Relaxed structures from a DFT study of a free-standing 0.44 nm diameter [100] nanowire of TaAs (I41md); 3 atoms per repeat

They can include metastable forms, forms that only their symmetry keeps from distorting, and reference structures, such as a clean host or a free molecule. Many lattices were held, and may come from another functional.

A wire (2 As and 1 Ta atoms), relaxed in PBEsol:
3
Lattice="3.4446 0 0 0 14.5 0 0 -7.25 12.5574" pbc="T F F"
As 1.76 3.172 4.771
Ta 0.038 3.068 6.58
As 1.761 4.635 7.485

A wire (2 As and 1 Ta atoms), relaxed in PBEsol:
3
Lattice="3.4446 0 0 0 14.5 0 0 -7.25 12.5574" pbc="T F F"
As 1.722 3.337 4.925
Ta 0 2.875 6.717
As 1.722 4.663 7.194

A wire (2 As and 1 Ta atoms), relaxed in r2SCAN:
3
Lattice="3.4446 0 0 0 14.5 0 0 -7.25 12.5574" pbc="T F F"
As 1.722 3.301 4.902
Ta 0 2.909 6.697
As 1.722 4.665 7.236

A wire (2 As and 1 Ta atoms, net moment 1 μB), relaxed in r2SCAN:
3
Lattice="3.4446 0 0 0 14.5 0 0 -7.25 12.5574" pbc="T F F"
As 1.722 3.362 4.946
Ta 0 2.856 6.728
As 1.722 4.657 7.162
